Relaxed structures from a DFT study of Hf in place of Zr at the 180° domain wall on (100) in polar orthorhombic (Pca21) ZrO2

They can include metastable forms and reference structures, such as a clean host or a free molecule. Learned potentials proposed many of the starting structures, and made any amorphous part.

The defect with the wall at one place (HfO128Zr63), relaxed in r2SCAN+rVV10:
192
Lattice="5.0826 5.0604 0 -5.0826 5.0604 0 0.0006 -0.3005 42.2086" pbc="T T T"
O -1.284 3.885 0.139
O 3.799 3.885 0.139
O -3.86 6.149 0.477
O 1.222 6.149 0.478
Zr -0.178 2.45 1.171
Zr -0.178 7.51 1.171
Zr -2.686 4.817 1.464
Zr 2.397 4.817 1.464
O -1.04 5.923 2.124
O 4.043 5.923 2.124
O 1.113 3.469 2.497
O 1.113 8.529 2.497
O -1.434 3.488 2.768
O -1.434 8.549 2.768
O -3.511 5.881 3.2
O 1.572 5.881 3.2
Zr -0.185 4.856 3.802
Zr 4.898 4.856 3.802
Zr 2.368 2.465 4.11
Zr 2.368 7.526 4.11
O -0.921 1.467 4.701
O -0.921 6.528 4.701
O 1.108 3.847 5.152
O 1.108 8.908 5.152
O -1.438 3.854 5.391
O 3.644 3.854 5.391
O -3.451 6.535 5.875
O 1.632 6.535 5.875
Zr -0.176 2.499 6.439
Zr -0.176 7.56 6.439
Zr -2.712 4.857 6.754
Zr 2.371 4.857 6.754
O -0.896 5.868 7.311
O 4.187 5.868 7.311
O 1.106 3.5 7.808
O 1.106 8.561 7.808
O -1.435 3.498 8.022
O -1.435 8.558 8.022
O -3.428 5.875 8.526
O 1.655 5.875 8.526
Zr -0.176 4.879 9.073
Zr 4.906 4.879 9.073
Zr 2.366 2.513 9.395
Zr 2.366 7.574 9.395
O -0.882 1.521 9.94
O -0.883 6.581 9.94
O -3.977 3.893 10.449
O 1.105 3.893 10.449
O -1.439 3.895 10.654
O 3.644 3.895 10.654
O -3.426 6.588 11.168
O 1.656 6.588 11.168
Zr -0.173 2.534 11.71
Zr -0.173 7.595 11.71
Zr -2.715 4.89 12.032
Zr 2.368 4.89 12.032
O -0.886 0.837 12.574
O -0.886 5.897 12.574
O 1.102 3.53 13.088
O 1.102 8.591 13.088
O -1.437 3.532 13.293
O -1.437 8.592 13.293
O -3.425 5.904 13.802
O 1.657 5.904 13.802
Zr -0.177 4.912 14.347
Zr 4.906 4.912 14.347
Zr 2.363 2.546 14.669
Zr 2.363 7.607 14.668
O -0.889 1.55 15.216
O -0.889 6.61 15.216
O -3.979 3.927 15.721
O 1.103 3.927 15.72
O -1.439 3.925 15.935
O 3.644 3.925 15.934
O 1.643 1.557 16.432
O 1.642 6.618 16.432
Zr -0.175 2.569 16.988
Zr -0.175 7.629 16.988
Zr -2.721 4.925 17.304
Zr 2.361 4.926 17.303
O -0.913 0.89 17.866
O -0.914 5.951 17.869
O 1.097 3.572 18.352
O 1.097 8.631 18.353
O -1.44 3.577 18.591
O 3.643 3.579 18.588
O -3.466 5.956 19.043
O 1.617 5.957 19.043
Zr -0.18 4.963 19.635
Zr 4.902 4.961 19.631
Zr 2.352 2.569 19.94
Zr 2.348 7.629 19.942
O -0.98 1.543 20.543
O -0.966 6.616 20.544
O -3.988 3.933 20.978
O 1.102 3.935 20.972
O -1.434 3.959 21.241
O 3.648 3.955 21.245
O 1.499 1.5 21.617
O 1.481 6.564 21.627
Zr -0.15 2.607 22.274
Hf -0.157 7.682 22.265
Zr -2.72 4.974 22.574
Zr 2.353 4.979 22.569
O -1.316 1.271 23.262
O -1.305 6.336 23.255
O 1.255 3.53 23.599
O 1.247 8.582 23.593
O 3.82 3.749 23.865
O -1.271 3.752 23.874
O -3.759 6.005 24.217
O 1.328 5.999 24.229
Zr -2.371 2.312 24.91
Zr -2.365 7.375 24.904
Zr 0.137 4.679 25.202
Zr 0.137 9.739 25.199
O -1.506 5.788 25.862
O 3.581 5.788 25.864
O 1.423 3.33 26.232
O 1.421 8.392 26.232
O -1.115 3.352 26.506
O -1.114 8.412 26.502
O -4.118 5.743 26.936
O 0.964 5.743 26.939
Zr -2.364 4.72 27.541
Zr 2.719 4.718 27.54
Zr 0.167 2.326 27.846
Zr 0.167 7.387 27.847
O -1.625 6.389 28.441
O 3.457 6.388 28.441
O -3.657 3.709 28.888
O 1.426 3.709 28.889
O -1.111 3.715 29.132
O -1.111 8.776 29.13
O 0.905 1.335 29.611
O 0.905 6.397 29.612
Zr -2.374 2.362 30.179
Zr -2.374 7.422 30.179
Zr -4.92 4.72 30.493
Zr 0.163 4.72 30.492
O -1.649 5.735 31.054
O 3.434 5.734 31.054
O 1.426 3.364 31.544
O 1.426 8.425 31.544
O -1.116 3.363 31.767
O -1.116 8.423 31.767
O 0.885 0.681 32.261
O 0.885 5.742 32.261
Zr -2.375 4.743 32.816
Zr 2.708 4.743 32.816
Zr 0.167 2.374 33.135
Zr 0.167 7.435 33.134
O -1.656 6.436 33.69
O 3.426 6.436 33.69
O -3.658 3.754 34.184
O 1.424 3.754 34.184
O -1.115 3.753 34.407
O 3.967 3.753 34.407
O 0.892 1.383 34.897
O 0.892 6.443 34.897
Zr -2.379 2.397 35.457
Zr -2.379 7.457 35.457
Zr -4.916 4.756 35.771
Zr 0.167 4.756 35.771
O -1.637 5.782 36.34
O 3.446 5.782 36.34
O -3.653 3.402 36.819
O 1.429 3.402 36.819
O -1.117 3.408 37.062
O -1.117 8.468 37.062
O 0.915 0.729 37.51
O 0.915 5.789 37.51
Zr -2.376 4.79 38.103
Zr 2.707 4.79 38.102
Zr 0.176 2.399 38.409
Zr 0.176 7.459 38.409
O -1.578 1.372 39.015
O -1.578 6.433 39.015
O -3.657 3.765 39.444
O 1.425 3.765 39.444
O -1.121 3.785 39.717
O 3.961 3.785 39.717
O 1.033 1.331 40.088
O 1.033 6.391 40.088
Zr -2.405 2.437 40.748
Zr 2.678 2.437 40.748
Zr -4.913 4.805 41.041
Zr 0.17 4.805 41.041
O -1.229 1.106 41.736
O -1.229 6.166 41.736
O 1.276 3.369 42.074
O 1.276 8.43 42.074

The defect with the wall at one place (HfO128Zr63), relaxed in r2SCAN+rVV10:
192
Lattice="5.0826 5.0604 0 -5.0826 5.0604 0 0.0006 -0.3005 42.2086" pbc="T T T"
O -1.285 3.885 0.138
O 3.798 3.885 0.138
O -3.862 6.134 0.492
O 1.22 6.134 0.492
Zr -0.199 2.422 1.167
Zr -0.198 7.482 1.167
Zr -2.702 4.778 1.473
Zr 2.381 4.778 1.473
O -1.046 5.88 2.125
O 4.036 5.88 2.125
O 1.104 3.41 2.501
O 1.104 8.47 2.501
O -1.448 3.436 2.765
O -1.448 8.497 2.765
O -3.52 5.812 3.211
O 1.563 5.812 3.211
Zr -0.191 4.783 3.804
Zr -0.191 9.843 3.804
Zr 2.362 2.395 4.112
Zr 2.362 7.455 4.112
O -0.932 1.387 4.703
O -0.932 6.447 4.703
O 1.096 3.759 5.157
O 1.096 8.82 5.157
O -1.445 3.765 5.392
O 3.638 3.765 5.392
O -3.453 6.441 5.878
O 1.629 6.442 5.878
Zr -0.186 2.392 6.441
Zr -0.186 7.453 6.441
Zr -2.722 4.755 6.756
Zr 2.36 4.755 6.756
O -0.898 5.752 7.312
O 4.185 5.752 7.312
O 1.101 3.379 7.809
O 1.101 8.44 7.809
O -1.444 3.375 8.021
O -1.444 8.436 8.021
O -3.436 5.746 8.53
O 1.647 5.746 8.53
Zr -0.179 4.738 9.075
Zr -0.179 9.798 9.074
Zr 2.364 2.379 9.396
Zr 2.364 7.439 9.396
O -0.889 1.375 9.94
O -0.889 6.435 9.94
O 1.098 3.74 10.453
O 1.098 8.8 10.453
O -1.441 3.741 10.655
O 3.641 3.741 10.655
O -3.425 6.428 11.17
O 1.658 6.428 11.17
Zr -0.18 2.361 11.71
Zr -0.18 7.421 11.71
Zr -2.721 4.723 12.033
Zr 2.362 4.723 12.033
O -0.882 5.715 12.574
O 4.201 5.715 12.574
O 1.101 3.343 13.09
O 1.101 8.403 13.089
O -1.443 3.343 13.289
O -1.443 8.403 13.289
O -3.426 5.708 13.807
O 1.656 5.708 13.807
Zr -0.176 4.704 14.346
Zr -0.176 9.764 14.346
Zr 2.365 2.348 14.669
Zr 2.365 7.408 14.669
O -0.885 1.343 15.209
O -0.886 6.402 15.21
O 1.1 3.709 15.726
O 1.1 8.77 15.726
O -1.439 3.708 15.928
O 3.643 3.708 15.928
O -3.425 6.396 16.439
O 1.657 6.396 16.439
Zr -0.178 2.329 16.983
Zr -0.178 7.389 16.982
Zr -2.721 4.692 17.305
Zr 2.362 4.693 17.305
O -0.89 5.691 17.854
O 4.194 5.689 17.852
O 1.103 3.312 18.357
O 1.103 8.372 18.358
O -1.44 3.315 18.571
O -1.439 8.376 18.57
O -3.439 5.68 19.069
O 1.643 5.681 19.068
Zr -0.174 4.673 19.625
Zr -0.175 9.732 19.623
Zr 2.364 2.313 19.939
Zr 2.359 7.373 19.939
O -0.921 1.286 20.505
O -0.908 6.356 20.509
O 1.1 3.667 20.984
O 1.094 8.723 20.991
O -1.437 3.663 21.222
O 3.647 3.659 21.227
O -3.468 6.339 21.673
O 1.601 6.343 21.68
Zr -0.176 2.28 22.266
Hf -0.175 7.349 22.256
Zr -2.722 4.673 22.577
Zr 2.353 4.673 22.571
O -0.961 5.707 23.173
O 4.111 5.697 23.176
O 1.109 3.299 23.605
O 1.104 8.351 23.6
O -1.428 3.289 23.877
O -1.422 8.335 23.868
O -3.579 5.73 24.252
O 1.516 5.726 24.258
Zr -0.142 4.637 24.909
Zr -0.147 9.686 24.907
Zr 2.365 2.263 25.201
Zr 2.367 7.323 25.202
O -1.317 5.964 25.898
O 3.77 5.964 25.899
O -3.826 3.697 26.233
O 1.257 3.697 26.235
O -1.266 3.485 26.51
O -1.266 8.543 26.507
O 1.317 1.221 26.849
O 1.315 6.28 26.848
Zr -2.371 4.919 27.543
Zr 2.712 4.919 27.542
Zr 0.137 2.55 27.833
Zr 0.138 7.611 27.834
O -1.506 1.442 28.498
O -1.505 6.503 28.498
O -3.662 3.898 28.866
O 1.42 3.899 28.866
O -1.115 3.877 29.143
O 3.967 3.878 29.141
O 0.967 1.484 29.568
O 0.967 6.545 29.568
Zr -2.364 2.512 30.176
Zr 2.718 2.512 30.176
Zr -4.915 4.904 30.481
Zr 0.167 4.904 30.481
O -1.62 5.906 31.079
O 3.463 5.906 31.079
O -3.657 3.523 31.521
O 1.426 3.523 31.522
O -1.111 3.518 31.771
O -1.111 8.578 31.77
O 0.912 0.838 32.242
O 0.912 5.899 32.242
Zr -2.373 4.872 32.816
Zr 2.71 4.871 32.816
Zr 0.165 2.509 33.128
Zr 0.165 7.569 33.127
O -1.638 1.491 33.696
O -1.638 6.551 33.696
O -3.655 3.866 34.175
O 1.427 3.866 34.175
O -1.116 3.865 34.41
O 3.966 3.865 34.41
O 0.9 1.485 34.888
O 0.9 6.545 34.888
Zr -2.372 2.489 35.457
Zr 2.711 2.489 35.457
Zr -4.909 4.857 35.768
Zr 0.173 4.857 35.768
O -1.632 5.871 36.342
O 3.451 5.871 36.342
O -3.651 3.486 36.814
O 1.431 3.486 36.814
O -1.11 3.49 37.061
O -1.11 8.55 37.061
O 0.926 0.805 37.506
O 0.926 5.866 37.506
Zr -2.374 4.853 38.102
Zr 2.708 4.853 38.102
Zr 0.178 2.464 38.407
Zr 0.178 7.524 38.407
O -1.571 1.432 39.006
O -1.571 6.493 39.006
O -3.648 3.808 39.446
O 1.435 3.808 39.446
O -1.117 3.837 39.716
O 3.966 3.837 39.715
O 1.037 1.364 40.088
O 1.036 6.425 40.088
Zr -2.393 2.468 40.741
Zr 2.69 2.468 40.742
Zr -4.896 4.825 41.046
Zr 0.186 4.825 41.046
O -1.231 1.113 41.723
O -1.231 6.173 41.723
O 1.272 3.362 42.077
O 1.272 8.422 42.077

The defect with the wall at one place (HfO128Zr63), relaxed in r2SCAN+rVV10:
192
Lattice="5.0826 5.0604 0 -5.0826 5.0604 0 0.0006 -0.3005 42.2086" pbc="T T T"
O -1.289 3.891 0.142
O 3.794 3.891 0.142
O -3.862 6.158 0.477
O 1.22 6.158 0.477
Zr -0.181 2.456 1.173
Zr -0.181 7.517 1.173
Zr -2.689 4.825 1.465
Zr 2.393 4.825 1.465
O -1.043 5.929 2.126
O 4.04 5.93 2.126
O 1.111 3.477 2.497
O 1.111 8.537 2.497
O -1.436 3.495 2.77
O -1.436 8.556 2.77
O -3.514 5.889 3.2
O 1.568 5.889 3.2
Zr -0.187 4.862 3.804
Zr 4.896 4.862 3.804
Zr 2.366 2.471 4.111
Zr 2.366 7.532 4.111
O -0.924 1.473 4.703
O -0.924 6.534 4.703
O 1.106 3.853 5.153
O 1.106 8.913 5.153
O -1.44 3.86 5.392
O 3.643 3.86 5.392
O -3.452 6.541 5.876
O 1.63 6.541 5.876
Zr -0.177 2.505 6.44
Zr -0.177 7.565 6.44
Zr -2.713 4.862 6.755
Zr 2.369 4.862 6.755
O -0.897 5.873 7.312
O 4.186 5.873 7.312
O 1.105 3.506 7.809
O 1.105 8.566 7.809
O -1.436 3.502 8.022
O -1.436 8.563 8.022
O -3.428 5.88 8.527
O 1.655 5.88 8.528
Zr -0.177 4.883 9.074
Zr 4.906 4.883 9.073
Zr 2.366 2.518 9.396
Zr 2.366 7.579 9.396
O -0.881 1.526 9.94
O -0.881 6.587 9.94
O -3.978 3.898 10.45
O 1.105 3.898 10.451
O -1.439 3.9 10.652
O 3.644 3.9 10.652
O -3.423 6.593 11.17
O 1.659 6.593 11.17
Zr -0.173 2.538 11.709
Zr -0.173 7.599 11.709
Zr -2.714 4.894 12.032
Zr 2.369 4.894 12.032
O -0.88 0.837 12.571
O -0.88 5.898 12.571
O 1.102 3.533 13.09
O 1.102 8.593 13.09
O -1.437 3.533 13.287
O -1.437 8.593 13.288
O -3.417 5.904 13.806
O 1.665 5.904 13.806
Zr -0.176 4.913 14.344
Zr 4.907 4.914 14.344
Zr 2.366 2.551 14.668
Zr 2.366 7.611 14.668
O -0.876 1.561 15.207
O -0.876 6.62 15.207
O -3.978 3.932 15.725
O 1.104 3.932 15.725
O -1.439 3.932 15.922
O 3.643 3.932 15.922
O 1.661 1.567 16.442
O 1.661 6.627 16.442
Zr -0.173 2.571 16.981
Zr -0.173 7.631 16.98
Zr -2.715 4.926 17.303
Zr 2.368 4.926 17.303
O -0.882 0.871 17.843
O -0.884 5.933 17.846
O 1.102 3.565 18.36
O 1.102 8.625 18.361
O -1.437 3.566 18.562
O 3.646 3.567 18.562
O -3.422 5.936 19.075
O 1.66 5.938 19.073
Zr -0.176 4.947 19.618
Zr 4.906 4.946 19.617
Zr -2.722 2.58 19.939
Zr 2.367 2.581 19.94
O -0.896 1.581 20.487
O -0.881 6.65 20.493
O -3.984 3.956 20.994
O 1.106 3.961 20.988
O -1.438 3.96 21.201
O 3.647 3.954 21.207
O 1.64 1.588 21.697
O 1.629 6.652 21.704
Hf -0.169 7.667 22.249
Zr -0.172 2.602 22.256
Zr -2.715 4.962 22.574
Zr 2.363 4.961 22.568
O -0.913 0.924 23.134
O -0.905 5.996 23.135
O 1.104 3.602 23.616
O 1.099 8.654 23.612
O 3.655 3.601 23.847
O -1.434 3.615 23.857
O -3.465 5.986 24.308
O 1.629 5.982 24.314
Zr -0.173 4.997 24.898
Zr 4.906 4.988 24.897
Zr -2.725 2.601 25.205
Zr 2.357 2.602 25.204
O -0.97 1.574 25.81
O -0.973 6.635 25.814
O -3.976 3.968 26.239
O 1.107 3.967 26.24
O -1.429 3.987 26.514
O 3.653 3.987 26.511
O 1.502 1.535 26.885
O 1.499 6.595 26.886
Zr -0.146 2.638 27.546
Zr -0.147 7.7 27.548
Zr -2.719 5.008 27.837
Zr 2.361 5.008 27.838
O -1.321 1.307 28.535
O -1.32 6.367 28.537
O 1.253 3.575 28.87
O 1.254 8.636 28.87
O 3.813 3.787 29.149
O -1.27 3.786 29.151
O -3.772 6.053 29.484
O 1.311 6.052 29.484
Zr -2.377 2.354 30.182
Zr -2.378 7.414 30.183
Zr -4.951 4.724 30.471
Zr 0.132 4.724 30.471
O -1.508 5.835 31.14
O 3.576 5.835 31.14
O 1.413 3.376 31.501
O 1.413 8.436 31.501
O -1.123 3.4 31.787
O -1.123 8.46 31.786
O 0.967 0.732 32.202
O 0.967 5.792 32.202
Zr -2.372 4.763 32.818
Zr 2.71 4.763 32.818
Zr 0.16 2.367 33.119
Zr 0.16 7.427 33.119
O -1.617 6.42 33.727
O 3.466 6.419 33.727
O -3.667 3.748 34.155
O 1.416 3.748 34.155
O -1.122 3.751 34.42
O 3.961 3.751 34.42
O 0.919 1.367 34.871
O 0.919 6.427 34.871
Zr -2.383 2.401 35.461
Zr -2.382 7.462 35.461
Zr -4.924 4.765 35.764
Zr 0.159 4.765 35.764
O -1.623 5.8 36.355
O 3.46 5.8 36.355
O -3.663 3.416 36.806
O 1.419 3.416 36.806
O -1.125 3.419 37.07
O -1.125 8.479 37.07
O 0.924 0.747 37.499
O 0.924 5.807 37.499
Zr -2.381 4.8 38.106
Zr 2.701 4.8 38.106
Zr 0.169 2.404 38.407
Zr 0.169 7.464 38.407
O -1.574 1.374 39.023
O -1.575 6.434 39.023
O -3.665 3.767 39.439
O 1.418 3.767 39.439
O -1.129 3.791 39.722
O 3.954 3.791 39.722
O 1.033 1.332 40.085
O 1.033 6.393 40.085
Zr -2.409 2.442 40.751
Zr 2.673 2.442 40.751
Zr -4.919 4.812 41.041
Zr 0.164 4.812 41.041
O -1.232 1.113 41.739
O -1.232 6.173 41.739
O 1.271 3.378 42.073
O 1.271 8.438 42.073
